Relaxed structures from a DFT study of these cases:
- tetrakis(dimethylamido)hafnium adsorbed on a full inhibitor layer of pyrrole (bound by pyrrole → C4H4N* + ½ H2; 4.0 per nm²) on bare Cu(111)
- the reaction Hf(NMe2)4 → Hf(NMe2)3* + NMe2* (Hf(NMe2)4 = tetrakis(dimethylamido)hafnium) at a full inhibitor layer of pyrrole (bound by pyrrole → C4H4N* + ½ H2; 4.0 per nm²) on bare Cu(111)
- the reaction Hf(NMe2)4 → C8H23HfN4* + H* (by C-H scission; Hf(NMe2)4 = tetrakis(dimethylamido)hafnium) at a full inhibitor layer of pyrrole (bound by pyrrole → C4H4N* + ½ H2; 4.0 per nm²) on bare Cu(111)
- the reaction [C4H4N]* + Hf(NMe2)4 → NMe2* + [C4H4N]Hf(NMe2)3* (Hf(NMe2)4 = tetrakis(dimethylamido)hafnium) at a full inhibitor layer of pyrrole (bound by pyrrole → C4H4N* + ½ H2; 4.0 per nm²) on bare Cu(111)
- tetrakis(dimethylamido)hafnium adsorbed on a full inhibitor layer of pyrrole (bound by pyrrole → C4H4N* + ½ H2; 4.0 per nm²), less one molecule per cell, on bare Cu(111)
- the reaction Hf(NMe2)4 → Hf(NMe2)3* + NMe2* (Hf(NMe2)4 = tetrakis(dimethylamido)hafnium) at a full inhibitor layer of pyrrole (bound by pyrrole → C4H4N* + ½ H2; 4.0 per nm²), less one molecule per cell, on bare Cu(111)
- the reaction [C4H4N]* + Hf(NMe2)4 → NMe2* + [C4H4N]Hf(NMe2)3* (Hf(NMe2)4 = tetrakis(dimethylamido)hafnium) at a full inhibitor layer of pyrrole (bound by pyrrole → C4H4N* + ½ H2; 4.0 per nm²), less one molecule per cell, on bare Cu(111)
- the reaction Hf(NMe2)4 → C8H23HfN4* + H* (by C-H scission; Hf(NMe2)4 = tetrakis(dimethylamido)hafnium) at a full inhibitor layer of pyrrole (bound by pyrrole → C4H4N* + ½ H2; 4.0 per nm²), less one molecule per cell, on bare Cu(111)

They can include metastable forms and reference structures, such as a clean host or a free molecule. Learned potentials proposed many of the starting structures, and made any amorphous part.

A slab (C32Cu108H48HfN10), relaxed in r2SCAN+rVV10 with the first 54 atoms held:
199
Lattice="13.0813 0 0 -6.5407 11.3288 0 0 0 30" pbc="T T F"
Cu 2.907 0 6
Cu 7.267 0 6
Cu 11.628 0 6
Cu 0.727 1.259 6
Cu 5.087 1.259 6
Cu 9.448 1.259 6
Cu -1.454 2.518 6
Cu 2.907 2.518 6
Cu 7.267 2.518 6
Cu 0.727 3.776 6
Cu 5.087 3.776 6
Cu 9.448 3.776 6
Cu -1.454 5.035 6
Cu 2.907 5.035 6
Cu 7.267 5.035 6
Cu -3.634 6.294 6
Cu 0.727 6.294 6
Cu 5.087 6.294 6
Cu -1.454 7.553 6
Cu 2.907 7.553 6
Cu 7.267 7.553 6
Cu -3.634 8.811 6
Cu 0.727 8.811 6
Cu 5.087 8.811 6
Cu -5.814 10.07 6
Cu -1.453 10.07 6
Cu 2.907 10.07 6
Cu 1.454 0 8.056
Cu 5.814 0 8.056
Cu 10.174 0 8.056
Cu -0.727 1.259 8.056
Cu 3.634 1.259 8.056
Cu 7.994 1.259 8.056
Cu 1.454 2.518 8.056
Cu 5.814 2.518 8.056
Cu 10.174 2.518 8.056
Cu -0.727 3.776 8.056
Cu 3.634 3.776 8.056
Cu 7.994 3.776 8.056
Cu -2.907 5.035 8.056
Cu 1.454 5.035 8.056
Cu 5.814 5.035 8.056
Cu -0.727 6.294 8.056
Cu 3.634 6.294 8.056
Cu 7.994 6.294 8.056
Cu -2.907 7.553 8.056
Cu 1.454 7.553 8.056
Cu 5.814 7.553 8.056
Cu -5.087 8.811 8.056
Cu -0.727 8.811 8.056
Cu 3.634 8.811 8.056
Cu -2.907 10.07 8.056
Cu 1.454 10.07 8.056
Cu 5.814 10.07 8.056
Cu 13.057 0.003 10.147
Cu 2.17 1.242 10.106
Cu 6.529 1.23 10.099
Cu 0.005 2.483 10.109
Cu 4.353 2.485 10.1
Cu 8.734 2.496 10.106
Cu 10.895 3.742 10.127
Cu 2.17 3.761 10.071
Cu 6.523 3.768 10.057
Cu -0.021 5.041 10.125
Cu 4.339 5.032 10.056
Cu 8.711 5.021 10.091
Cu -2.205 6.256 10.108
Cu 2.146 6.296 10.135
Cu 6.531 6.304 10.092
Cu 0.001 7.523 10.091
Cu 8.707 7.534 10.083
Cu 4.336 7.554 10.097
Cu -2.161 8.813 10.081
Cu 2.184 8.816 10.106
Cu 6.542 8.773 10.099
Cu -4.354 10.071 10.069
Cu -0.007 10.074 10.118
Cu 4.361 10.054 10.134
Cu -2.165 11.321 10.15
Cu 8.727 0.013 10.153
Cu 10.903 1.221 10.159
Cu 7.209 2.542 12.032
Cu -3.621 8.801 12.048
Cu -5.762 10.005 12.047
Cu -1.361 2.486 12.129
Cu 2.896 2.54 12.114
Cu 0.746 3.784 12.063
Cu 5.047 3.794 12.089
Cu 9.353 3.838 12.139
Cu 2.909 5.012 12.092
Cu 7.191 5.004 12.072
Cu 5.041 6.243 12.077
Cu 9.439 6.294 12.149
Cu -1.492 7.511 12.063
Cu 5.151 8.698 12.124
Cu 0.699 8.77 12.064
Cu 2.85 10.04 12.15
Cu -3.621 11.293 12.136
Cu 7.288 0.02 12.161
Cu 0.785 1.197 12.229
Cu 5.035 1.317 12.209
Cu 9.46 1.303 12.239
Cu -1.483 4.995 12.193
Cu 2.904 7.534 12.179
Cu 7.301 7.483 12.215
Cu -1.478 9.996 12.224
Cu 0.709 6.28 12.271
Cu 5.105 11.227 12.266
N 7.78 6.976 14.048
N 6.834 0.064 14.111
N 1.289 1.207 14.102
N 9.897 2.099 14.061
N 4.632 10.397 14.08
C 5.982 1.142 14.249
C 11.252 2.343 14.215
C 9.276 3.317 14.248
N 0.63 6.355 14.191
C 5.196 9.145 14.239
C 3.275 10.227 14.293
C -0.495 10.273 14.267
H 11.929 1.515 14.376
H 6.384 2.139 14.386
H 1.488 3.322 14.404
H 8.207 3.374 14.405
H -3.741 8.376 14.443
H 6.263 9.032 14.367
H -0.046 9.295 14.402
H 2.632 11.086 14.427
C 4.659 0.726 14.477
C -1.595 3.709 14.496
C 10.217 4.335 14.513
H 6.33 5.452 14.454
H -1.288 7.263 14.509
C -1.837 10.629 14.494
C 4.208 8.187 14.558
C 2.981 8.88 14.598
H -5.294 10.46 14.622
H 2.477 5.4 14.686
H 3.828 1.346 14.782
C 1.576 2.336 14.837
H -0.66 4.149 14.815
H -3.087 5.345 14.828
C 7.145 6.05 14.847
H 4.389 7.163 14.849
C -4.366 7.592 14.85
H -2.634 9.988 14.833
H 2.034 8.476 14.926
C 1.428 0.142 14.96
C -0.404 6.833 14.966
C 1.556 5.83 15.059
C 1.884 1.993 16.142
C 7.666 6.083 16.128
C 8.673 7.074 16.13
C 1.79 0.584 16.22
C -0.14 6.611 16.304
C 1.121 5.968 16.364
H 7.554 0.948 16.522
H 10.746 0.69 16.576
H 0.614 9.809 16.606
H 6.133 8.451 16.703
H -0.778 1.49 16.822
H 2.121 2.681 16.939
H 10.788 2.398 17.023
H 7.345 5.478 16.963
H -3.796 7.381 16.965
H -0.78 6.868 17.134
H -4.582 11.295 17.089
C 11.276 1.426 17.202
H 1.644 5.643 17.251
H 4.104 7.169 17.369
H 6.365 10.077 17.37
C 7.748 0.89 17.604
C 6.037 9.063 17.61
C 0.872 9.845 17.674
H 8.431 1.703 17.867
H 1.322 8.879 17.924
N 1.769 10.938 17.976
H 6.791 1.077 18.117
N 4.68 9.07 18.11
H -0.076 9.927 18.23
C 4.18 7.728 18.314
H 6.74 8.636 18.344
N 11.234 1.046 18.602
H 3.183 7.744 18.766
Hf 3.618 10.678 18.804
H 4.835 7.15 18.986
H -0.118 2.114 19.157
H -1.635 2.99 19.392
C 11.91 1.993 19.451
H 11.878 1.663 20.49
N 3.313 10.305 20.781
H 1.393 11.133 20.922
H 5.174 9.35 20.983
C 4.301 9.614 21.586
C 2.134 10.636 21.551
H 3.896 8.685 22.013
H 1.667 9.737 21.981
H 4.647 10.233 22.427
H 2.374 11.306 22.39

A slab (C32Cu108H48HfN10), relaxed in r2SCAN+rVV10 with the first 54 atoms held:
199
Lattice="13.0813 0 0 -6.5407 11.3288 0 0 0 30" pbc="T T F"
Cu 2.907 0 6
Cu 7.267 0 6
Cu 11.628 0 6
Cu 0.727 1.259 6
Cu 5.087 1.259 6
Cu 9.448 1.259 6
Cu -1.454 2.518 6
Cu 2.907 2.518 6
Cu 7.267 2.518 6
Cu 0.727 3.776 6
Cu 5.087 3.776 6
Cu 9.448 3.776 6
Cu -1.454 5.035 6
Cu 2.907 5.035 6
Cu 7.267 5.035 6
Cu -3.634 6.294 6
Cu 0.727 6.294 6
Cu 5.087 6.294 6
Cu -1.454 7.553 6
Cu 2.907 7.553 6
Cu 7.267 7.553 6
Cu -3.634 8.811 6
Cu 0.727 8.811 6
Cu 5.087 8.811 6
Cu -5.814 10.07 6
Cu -1.453 10.07 6
Cu 2.907 10.07 6
Cu 1.454 0 8.056
Cu 5.814 0 8.056
Cu 10.174 0 8.056
Cu -0.727 1.259 8.056
Cu 3.634 1.259 8.056
Cu 7.994 1.259 8.056
Cu 1.454 2.518 8.056
Cu 5.814 2.518 8.056
Cu 10.174 2.518 8.056
Cu -0.727 3.776 8.056
Cu 3.634 3.776 8.056
Cu 7.994 3.776 8.056
Cu -2.907 5.035 8.056
Cu 1.454 5.035 8.056
Cu 5.814 5.035 8.056
Cu -0.727 6.294 8.056
Cu 3.634 6.294 8.056
Cu 7.994 6.294 8.056
Cu -2.907 7.553 8.056
Cu 1.454 7.553 8.056
Cu 5.814 7.553 8.056
Cu -5.087 8.811 8.056
Cu -0.727 8.811 8.056
Cu 3.634 8.811 8.056
Cu -2.907 10.07 8.056
Cu 1.454 10.07 8.056
Cu 5.814 10.07 8.056
Cu 8.728 7.538 10.047
Cu 2.162 1.234 10.103
Cu 6.526 1.226 10.098
Cu -0.004 2.484 10.113
Cu 4.35 2.479 10.084
Cu 8.735 2.496 10.107
Cu 10.887 3.742 10.129
Cu 2.171 3.761 10.065
Cu 6.529 3.776 10.07
Cu -0.017 5.037 10.122
Cu 8.682 5.019 10.109
Cu 4.353 5.052 10.082
Cu -2.186 6.249 10.082
Cu 2.145 6.3 10.127
Cu 6.521 6.285 10.091
Cu 0 7.523 10.094
Cu -2.165 8.811 10.086
Cu 2.188 8.811 10.103
Cu 6.52 8.803 10.058
Cu -4.353 10.066 10.073
Cu -0.008 10.072 10.12
Cu 4.353 10.054 10.135
Cu -2.17 11.313 10.145
Cu 8.719 0.015 10.158
Cu 13.051 0.004 10.154
Cu 10.897 1.223 10.173
Cu 4.355 7.529 10.153
Cu 7.213 2.529 12.023
Cu 5.031 3.739 12.034
Cu 7.329 7.553 12.028
Cu 2.884 2.528 12.096
Cu 0.743 3.782 12.06
Cu 9.342 3.854 12.139
Cu 2.908 5.018 12.07
Cu -3.643 6.309 12.086
Cu -1.494 7.501 12.063
Cu 5.176 8.724 12.137
Cu -3.636 8.775 12.095
Cu 0.704 8.762 12.064
Cu -5.762 10.014 12.057
Cu 2.845 10.043 12.141
Cu -3.626 11.281 12.132
Cu 7.276 0.009 12.176
Cu 0.773 1.202 12.231
Cu 5.03 1.29 12.2
Cu -1.378 2.493 12.154
Cu -1.488 4.996 12.177
Cu 7.19 5.039 12.185
Cu 2.912 7.531 12.18
Cu -1.488 9.975 12.216
Cu 9.445 1.318 12.259
Cu 0.709 6.273 12.27
Cu 5.093 6.258 12.253
Cu 5.096 11.241 12.277
N 6.136 5.562 13.926
N 6.779 0.022 14.121
N 1.249 1.261 14.108
N 9.818 2.131 14.11
N 4.605 10.38 14.072
C 9.214 3.367 14.242
N 0.641 6.323 14.193
C 5.933 1.105 14.253
C 11.174 2.355 14.266
H 4.722 3.982 14.317
C 5.156 9.128 14.273
C -0.558 10.236 14.267
C 3.244 10.225 14.271
H 11.842 1.521 14.439
H 6.338 2.099 14.399
H 1.489 3.379 14.362
H 8.147 3.449 14.415
H 7.628 7.038 14.391
H 6.222 9.019 14.415
H -0.115 9.256 14.407
H 2.61 11.092 14.398
C 4.604 0.695 14.469
C -1.643 3.726 14.483
C 10.179 4.376 14.465
H -1.266 7.241 14.52
C -1.902 10.596 14.481
C 4.159 8.186 14.609
C 2.939 8.887 14.604
C 5.51 4.611 14.721
H -3.106 5.399 14.741
H 2.52 5.424 14.68
H -5.383 10.533 14.667
H 3.774 1.319 14.772
C 1.547 2.401 14.821
H -0.701 4.163 14.781
C 7.01 6.232 14.77
H -2.708 9.947 14.788
H 4.325 7.167 14.925
H 1.982 8.497 14.92
C 1.345 0.217 14.994
C -0.368 6.838 14.975
C 1.604 5.861 15.057
C 5.98 4.676 16.014
C 6.944 5.714 16.044
C 1.819 2.086 16.14
C 1.691 0.682 16.251
C -0.052 6.703 16.314
C 1.217 6.076 16.366
H 0.788 9.883 16.544
H 5.653 4.059 16.838
H 4.409 10.838 16.81
H 6.43 0.86 16.877
H 2.049 2.79 16.926
H 7.516 6.045 16.898
H -1.06 2.937 16.975
H 9.685 3.886 17.009
H 1.831 0.084 17.139
H -0.66 7.014 17.15
H 4.709 9.146 17.227
H 1.781 5.821 17.25
H 6.008 10.355 17.369
C 4.932 10.183 17.524
H 2.045 9.289 17.64
C 1.143 9.903 17.584
C 6.761 0.752 17.921
C -1.239 2.595 18.003
C 9.637 3.533 18.049
N 1.401 11.254 18.032
H -0.651 1.686 18.152
H 0.365 9.415 18.193
H 6.944 1.757 18.315
N 10.438 2.347 18.258
H 8.583 3.342 18.279
H 5.915 0.328 18.487
H -0.838 3.373 18.674
H 9.97 4.364 18.692
Hf 9.659 0.588 18.936
N 4.521 10.463 18.886
H 5.01 8.568 19.677
H 6.283 9.788 19.829
C 5.193 9.638 19.857
N 9.154 0.929 20.877
H 4.845 9.879 20.863
H 1.24 10.669 20.915
H 10.389 2.597 21.175
C 8.173 0.121 21.572
C 9.668 1.986 21.722
H 7.321 0.725 21.92
H 8.862 2.648 22.077
H 2.064 10.96 22.458
H 10.17 1.584 22.614

A slab (C32Cu108H48HfN10), relaxed in r2SCAN+rVV10 with the first 54 atoms held:
199
Lattice="13.0813 0 0 -6.5407 11.3288 0 0 0 30" pbc="T T F"
Cu 2.907 0 6
Cu 7.267 0 6
Cu 11.628 0 6
Cu 0.727 1.259 6
Cu 5.087 1.259 6
Cu 9.448 1.259 6
Cu -1.454 2.518 6
Cu 2.907 2.518 6
Cu 7.267 2.518 6
Cu 0.727 3.776 6
Cu 5.087 3.776 6
Cu 9.448 3.776 6
Cu -1.454 5.035 6
Cu 2.907 5.035 6
Cu 7.267 5.035 6
Cu -3.634 6.294 6
Cu 0.727 6.294 6
Cu 5.087 6.294 6
Cu -1.454 7.553 6
Cu 2.907 7.553 6
Cu 7.267 7.553 6
Cu -3.634 8.811 6
Cu 0.727 8.811 6
Cu 5.087 8.811 6
Cu -5.814 10.07 6
Cu -1.453 10.07 6
Cu 2.907 10.07 6
Cu 1.454 0 8.056
Cu 5.814 0 8.056
Cu 10.174 0 8.056
Cu -0.727 1.259 8.056
Cu 3.634 1.259 8.056
Cu 7.994 1.259 8.056
Cu 1.454 2.518 8.056
Cu 5.814 2.518 8.056
Cu 10.174 2.518 8.056
Cu -0.727 3.776 8.056
Cu 3.634 3.776 8.056
Cu 7.994 3.776 8.056
Cu -2.907 5.035 8.056
Cu 1.454 5.035 8.056
Cu 5.814 5.035 8.056
Cu -0.727 6.294 8.056
Cu 3.634 6.294 8.056
Cu 7.994 6.294 8.056
Cu -2.907 7.553 8.056
Cu 1.454 7.553 8.056
Cu 5.814 7.553 8.056
Cu -5.087 8.811 8.056
Cu -0.727 8.811 8.056
Cu 3.634 8.811 8.056
Cu -2.907 10.07 8.056
Cu 1.454 10.07 8.056
Cu 5.814 10.07 8.056
Cu 6.522 3.77 10.047
Cu 6.529 6.277 10.047
Cu 13.057 0.008 10.143
Cu 2.162 1.227 10.105
Cu 6.525 1.218 10.097
Cu -0.002 2.48 10.127
Cu 4.361 2.501 10.114
Cu 8.729 2.508 10.091
Cu 10.883 3.743 10.107
Cu 2.166 3.756 10.078
Cu 0 5.038 10.103
Cu 4.335 5.033 10.064
Cu -2.21 6.274 10.089
Cu 2.154 6.28 10.096
Cu 0.012 7.52 10.092
Cu 4.366 7.54 10.115
Cu 8.724 7.536 10.091
Cu -2.185 8.803 10.113
Cu 2.183 8.824 10.094
Cu 6.511 8.812 10.069
Cu -4.342 10.036 10.109
Cu -0.014 10.071 10.12
Cu 4.354 10.065 10.119
Cu -2.172 11.316 10.135
Cu 8.722 0.011 10.178
Cu 10.894 1.224 10.154
Cu 8.713 5.039 10.154
Cu 7.21 2.531 11.988
Cu -1.414 7.498 12.041
Cu 7.208 7.531 12.018
Cu 7.292 10.007 12.044
Cu -1.422 2.515 12.147
Cu 2.883 2.531 12.094
Cu 0.714 3.764 12.088
Cu 5.051 3.805 12.132
Cu -1.463 5.007 12.079
Cu 2.88 5.009 12.097
Cu 7.204 5.047 12.118
Cu 2.917 7.519 12.074
Cu 0.739 8.774 12.073
Cu -3.626 11.279 12.122
Cu 7.285 0.003 12.201
Cu 5.031 1.312 12.187
Cu 9.44 1.32 12.214
Cu 9.408 3.842 12.18
Cu 5.058 6.269 12.159
Cu 9.427 6.298 12.241
Cu -3.649 8.742 12.214
Cu 5.085 8.748 12.188
Cu -1.477 9.982 12.199
Cu 2.88 10.005 12.181
Cu 5.085 11.272 12.227
Cu 0.752 1.214 12.257
Cu 0.735 6.265 12.271
H 5.811 5.017 13.115
N 4.541 10.391 13.932
N 9.635 2.199 13.997
N -3.568 7.352 13.96
N 6.712 0.032 14.143
N 1.158 1.127 14.147
H 7.865 3.427 14.092
N 1.017 6.219 14.186
C 5.826 1.084 14.263
C 8.933 3.37 14.287
C -0.589 10.215 14.271
H 2.586 11.218 14.298
C 4.509 0.626 14.449
H 6.203 2.087 14.413
H -1.48 7.096 14.399
H 2.623 7.617 14.422
H 7.437 7.656 14.359
H -0.1 9.257 14.421
H 6.313 9.307 14.416
H 4.14 3.549 14.538
H -5.082 10.369 14.498
C -1.951 10.53 14.451
H 1.009 3.213 14.608
C 5.272 9.459 14.639
C 3.315 10.473 14.572
H 3.64 1.207 14.721
H 11.506 1.458 14.709
C 10.778 2.256 14.745
H -0.523 4.866 14.746
C -2.464 7.331 14.786
C 8.434 7.627 14.777
H -2.734 9.854 14.755
C 1.387 0.026 14.933
H 4.813 6.255 14.885
C 1.942 6.931 14.908
C 1.19 2.217 14.983
C 0.289 5.49 15.085
C 9.623 4.117 15.256
C 10.786 3.4 15.546
C 5.526 5.724 15.515
C 4.017 3.912 15.571
H 3.176 4.613 15.59
H 9.296 5.053 15.686
C 4.55 9.012 15.739
C 3.306 9.66 15.695
H 6.468 6.199 15.776
N 5.259 4.56 15.995
H 7.911 0.75 16.144
C -2.829 7.597 16.088
C -4.233 7.794 16.083
H 3.791 3.055 16.209
C 1.547 0.399 16.253
C 1.415 1.809 16.287
H -1.522 3.661 16.252
C 1.8 6.66 16.26
C 0.735 5.73 16.372
H 2.485 9.558 16.388
H 4.909 8.335 16.502
H 8.487 2.306 16.729
H -2.158 7.644 16.934
H 8.217 8.048 16.923
H -0.791 11.198 16.939
C 7.952 1.398 17.026
H 2.376 7.098 17.062
H -4.806 11.063 17.083
H 1.455 2.454 17.153
H 0.333 5.303 17.28
N 6.611 1.708 17.506
C 5.855 0.509 17.824
H 8.547 0.892 17.798
Hf 6.08 3.617 17.791
H 2.911 4.653 18.03
H 9.315 3.721 18.135
H 4.851 0.766 18.171
H 9.511 5.476 18.173
N 7.546 4.793 18.53
C 8.984 4.63 18.636
H -0.184 11.247 18.603
H 7.578 6.884 18.844
N 4.49 3.679 19.014
C 3.165 4.254 19.014
C 7.103 5.981 19.249
H 6.018 6.111 19.17
H 2.407 3.504 19.277
H 9.295 4.577 19.689
H 3.082 5.074 19.743
H 5.891 2.719 20.273
C 4.867 3.121 20.303
H 7.355 5.924 20.317
H 4.212 2.288 20.59
H 4.838 3.875 21.103

A slab (C32Cu108H48HfN10), relaxed in r2SCAN+rVV10 with the first 54 atoms held:
199
Lattice="13.0813 0 0 -6.5407 11.3288 0 0 0 30" pbc="T T F"
Cu 2.907 0 6
Cu 7.267 0 6
Cu 11.628 0 6
Cu 0.727 1.259 6
Cu 5.087 1.259 6
Cu 9.448 1.259 6
Cu -1.454 2.518 6
Cu 2.907 2.518 6
Cu 7.267 2.518 6
Cu 0.727 3.776 6
Cu 5.087 3.776 6
Cu 9.448 3.776 6
Cu -1.454 5.035 6
Cu 2.907 5.035 6
Cu 7.267 5.035 6
Cu -3.634 6.294 6
Cu 0.727 6.294 6
Cu 5.087 6.294 6
Cu -1.454 7.553 6
Cu 2.907 7.553 6
Cu 7.267 7.553 6
Cu -3.634 8.811 6
Cu 0.727 8.811 6
Cu 5.087 8.811 6
Cu -5.814 10.07 6
Cu -1.453 10.07 6
Cu 2.907 10.07 6
Cu 1.454 0 8.056
Cu 5.814 0 8.056
Cu 10.174 0 8.056
Cu -0.727 1.259 8.056
Cu 3.634 1.259 8.056
Cu 7.994 1.259 8.056
Cu 1.454 2.518 8.056
Cu 5.814 2.518 8.056
Cu 10.174 2.518 8.056
Cu -0.727 3.776 8.056
Cu 3.634 3.776 8.056
Cu 7.994 3.776 8.056
Cu -2.907 5.035 8.056
Cu 1.454 5.035 8.056
Cu 5.814 5.035 8.056
Cu -0.727 6.294 8.056
Cu 3.634 6.294 8.056
Cu 7.994 6.294 8.056
Cu -2.907 7.553 8.056
Cu 1.454 7.553 8.056
Cu 5.814 7.553 8.056
Cu -5.087 8.811 8.056
Cu -0.727 8.811 8.056
Cu 3.634 8.811 8.056
Cu -2.907 10.07 8.056
Cu 1.454 10.07 8.056
Cu 5.814 10.07 8.056
Cu 6.532 6.267 10.04
Cu 0.006 0.016 10.121
Cu 2.178 1.232 10.094
Cu 6.528 1.217 10.106
Cu 10.907 1.233 10.081
Cu 0.004 2.5 10.08
Cu 8.725 2.514 10.112
Cu 2.176 3.73 10.105
Cu 6.525 3.741 10.059
Cu 10.86 3.763 10.094
Cu -0.011 5.044 10.103
Cu 4.335 5.014 10.05
Cu -2.225 6.28 10.101
Cu 2.148 6.269 10.091
Cu 0 7.516 10.092
Cu 4.367 7.539 10.107
Cu 8.72 7.522 10.093
Cu -2.192 8.808 10.129
Cu 2.179 8.817 10.081
Cu 6.502 8.805 10.084
Cu -4.369 10.013 10.099
Cu -0.018 10.063 10.113
Cu 4.379 10.071 10.145
Cu -2.157 11.313 10.117
Cu 2.177 11.308 10.094
Cu 4.34 2.485 10.169
Cu 8.719 5.02 10.197
Cu 2.889 7.519 12.041
Cu 7.197 7.523 12.003
Cu -3.625 11.234 12.039
Cu 9.491 1.242 12.077
Cu 7.244 2.489 12.053
Cu -1.451 2.554 12.054
Cu 0.666 3.808 12.065
Cu 5.052 3.768 12.133
Cu -1.506 5.027 12.083
Cu 2.88 4.997 12.073
Cu 7.189 5.014 12.099
Cu 5.037 6.251 12.113
Cu -1.449 7.509 12.064
Cu 0.719 8.766 12.058
Cu 2.927 10.03 12.143
Cu 7.25 10.05 12.079
Cu 0.812 11.291 12.139
Cu 11.695 0.089 12.19
Cu 0.765 1.302 12.192
Cu 5.066 1.254 12.22
Cu -3.676 8.75 12.218
Cu 5.062 8.731 12.236
Cu -1.469 10.007 12.23
Cu 2.89 2.478 12.257
Cu 9.404 3.723 12.319
Cu 0.716 6.275 12.3
Cu 9.393 6.287 12.288
H 5.769 5.056 13.057
N 1.796 1.902 13.934
N -3.877 7.365 13.993
N 1.028 6.354 14.216
H 7.07 7.587 14.215
N 4.764 9.247 14.213
N 0.598 11.245 14.157
C 6.413 1.08 14.263
H 6.936 2.033 14.318
N 9.288 3.711 14.299
H 3.006 7.188 14.309
C 3.546 9.922 14.253
C -0.31 10.221 14.326
C 5.725 10.216 14.302
C 11.703 0.179 14.412
H 1.236 3.945 14.351
H 6.768 9.944 14.415
H -4.321 11.173 14.378
C 3.757 11.312 14.381
C 5.049 0.817 14.483
H 7.378 4.615 14.508
H 0.035 9.199 14.463
H 2.632 9.382 14.469
C -1.606 10.724 14.523
H 9.531 0.724 14.553
H -1.824 7.389 14.595
C 8.051 7.759 14.65
H 12.234 1.083 14.677
C 1.339 2.939 14.738
C 1.891 0.799 14.766
H 4.28 1.516 14.77
H -1.781 3.179 14.809
H 5.314 3.619 14.836
H -2.465 10.151 14.834
H -0.814 5.554 14.938
C 2.123 6.883 14.861
C -2.843 7.621 14.866
C 8.319 4.368 14.981
H 4.109 4.915 15.035
C 10.386 3.657 15.132
C 0.124 6.025 15.19
C 4.738 4.195 15.565
H 5.021 6.72 15.854
C -4.723 8.273 15.898
C 1.508 1.125 16.048
C 1.151 2.498 16.029
C -3.32 8.171 16.041
H 4.108 3.5 16.116
C 1.912 6.9 16.229
H 8.16 1.417 16.312
C 10.123 4.283 16.327
C 8.772 4.736 16.257
C 0.626 6.347 16.439
N 5.662 4.851 16.483
C 5.669 6.124 16.501
H 7.653 8.675 16.611
H 9.867 1.401 16.782
H 8.353 5.557 16.834
H 1.477 0.449 16.89
H 0.817 3.108 16.855
H -2.72 8.467 16.889
H 2.596 7.272 16.978
H -2.269 4.402 17.15
C 8.844 1.261 17.158
H 6.343 6.64 17.18
H 0.126 6.199 17.385
H 8.733 0.208 17.46
H 4.758 0.518 17.567
H 3.382 2.477 17.841
Hf 7.115 3.55 17.884
H 6.448 0.54 18.109
N 8.55 2.176 18.238
N 5.468 2.4 18.215
C 5.457 0.949 18.3
H 4.097 4.003 18.385
C 4.142 2.917 18.502
H 10.52 2.246 18.992
H 9.283 5.125 18.975
H 5.136 0.613 19.297
C 9.489 2.047 19.325
N 7.231 4.862 19.399
H 3.845 2.68 19.535
H 8.449 6.596 19.497
C 8.51 5.508 19.647
H 9.476 1.03 19.745
H 9.245 2.742 20.131
H 5.276 4.778 20.155
C 6.218 5.297 20.335
H 6.035 6.379 20.254
H 8.851 5.331 20.676
H 6.521 5.094 21.372
